Relaxed point defects in K2ZnGeO4 (Pca21)

Each is one defect in a periodic cell, named by the atoms that it adds and removes. Nearby atoms may have rearranged, and its site needn't be the most stable one. Unless it was free, the lattice is the bulk crystal's, which may come from another functional.

Ge in place of one Zn atom (Ge17K32O64Zn15, charge +1, atomic moments summing to 0.8 μB), loosely relaxed in r2SCAN:
128
Lattice="0 -11.0268 0 -11.0653 0 0 0 0 -15.8956" pbc="T T T"
K -10.871 -5.594 -15.856
K -5.324 -5.544 -15.864
Zn -2.686 -3.026 -15.872
K -10.849 -10.947 -15.833
Zn -2.671 -8.56 -15.812
Zn -8.165 -8.066 -15.803
Zn -8.243 -2.509 -15.777
O -0.972 -2.237 -15.297
O -6.441 -8.796 -15.212
O -6.543 -3.29 -15.16
O -0.889 -7.971 -15.136
O -3.784 -3.295 -14.295
O -3.74 -8.714 -14.212
O -9.245 -8.012 -14.17
O -9.37 -2.193 -14.188
K -2.676 -0.371 -13.971
K -8.021 -10.697 -13.919
K -2.581 -5.876 -13.945
K -8.123 -5.21 -13.938
Ge -11.054 -2.691 -13.906
Ge -5.434 -8.328 -13.828
Ge -5.443 -2.833 -13.845
Ge -10.932 -8.29 -13.736
O -5.752 -6.614 -13.495
O -0.187 -4.406 -13.521
O -5.662 -1.098 -13.533
O -0.175 -10.041 -13.272
O -0.646 -1.738 -12.5
O -5.829 -9.227 -12.345
O -0.304 -7.328 -12.326
O -5.801 -3.693 -12.331
Zn -5.44 -5.555 -11.886
Zn -10.973 -5.46 -11.89
Zn -5.441 -0.051 -11.901
K -2.648 -8.588 -11.764
K -8.059 -7.829 -11.773
K -2.755 -3.167 -11.78
K -8.099 -2.472 -11.786
Ge -10.85 -0.106 -11.836
O -3.612 -6.004 -11.367
O -9.142 -5.041 -11.365
O -3.611 -0.501 -11.378
O -9.189 -10.182 -11.285
O -1.022 -10.529 -10.596
O -6.687 -0.541 -10.484
O -6.606 -6.021 -10.395
O -1.092 -4.964 -10.438
Ge -2.575 -0.271 -9.979
Ge -8.14 -10.734 -9.902
K -5.253 -8.241 -9.873
Ge -2.611 -5.734 -9.93
Ge -8.142 -5.266 -9.913
K -10.785 -2.825 -9.877
K -10.803 -8.184 -9.842
K -5.325 -2.772 -9.835
O -2.172 -7.297 -9.218
O -7.744 -3.682 -9.229
O -2.103 -1.799 -9.246
O -7.625 -9.229 -9.132
O -3.231 -10.175 -8.793
O -8.984 -0.819 -8.818
O -8.914 -6.318 -8.714
O -3.375 -4.663 -8.74
K -5.671 -10.94 -7.953
K -5.759 -5.483 -7.897
K -0.245 -5.527 -7.885
Zn -2.858 -2.977 -7.868
Zn -8.421 -2.473 -7.87
K -0.255 -0.025 -7.893
Zn -2.848 -8.481 -7.847
Zn -8.409 -7.999 -7.837
O -10.109 -8.8 -7.263
O -4.579 -7.763 -7.267
O -10.112 -3.265 -7.262
O -4.558 -2.201 -7.255
O -1.752 -8.764 -6.289
O -7.294 -7.753 -6.275
O -1.759 -3.239 -6.302
O -7.285 -2.195 -6.331
K -8.468 -10.678 -5.953
K -2.977 -5.819 -5.952
Ge -0.069 -8.342 -5.883
Ge -5.614 -8.191 -5.884
K -8.484 -5.17 -5.94
Ge -0.077 -2.82 -5.886
Ge -5.617 -2.653 -5.897
K -2.95 -0.312 -5.923
O -5.354 -9.916 -5.565
O -10.861 -6.621 -5.564
O -5.395 -4.383 -5.566
O -10.871 -1.099 -5.563
O -10.729 -9.241 -4.406
O -5.184 -7.283 -4.419
O -10.726 -3.733 -4.42
O -5.211 -1.784 -4.404
Zn -5.627 -10.968 -3.941
Zn -0.09 -5.573 -3.942
Zn -5.631 -5.448 -3.943
Zn -0.088 -0.057 -3.938
K -2.907 -8.604 -3.845
K -8.444 -7.936 -3.819
K -2.926 -3.093 -3.837
K -8.446 -2.413 -3.842
O -7.455 -10.563 -3.391
O -1.921 -6.015 -3.424
O -1.915 -0.504 -3.409
O -7.448 -5.027 -3.35
O -4.429 -10.441 -2.495
O -9.985 -6.085 -2.467
O -4.439 -4.968 -2.471
O -9.994 -0.561 -2.456
Ge -8.476 -10.808 -1.964
Ge -2.921 -5.756 -1.986
K -0.255 -2.794 -1.959
Ge -2.94 -0.242 -1.99
K -0.26 -8.324 -1.948
K -5.767 -8.225 -1.944
Ge -8.486 -5.29 -1.938
K -5.827 -2.76 -1.929
O -8.9 -9.234 -1.264
O -3.417 -1.801 -1.286
O -3.329 -7.316 -1.243
O -8.935 -3.732 -1.216
O -2.173 -10.246 -0.759
O -2.135 -4.718 -0.783
O -7.749 -6.331 -0.697
O -7.729 -0.823 -0.733
K -5.331 -0.045 -0.024
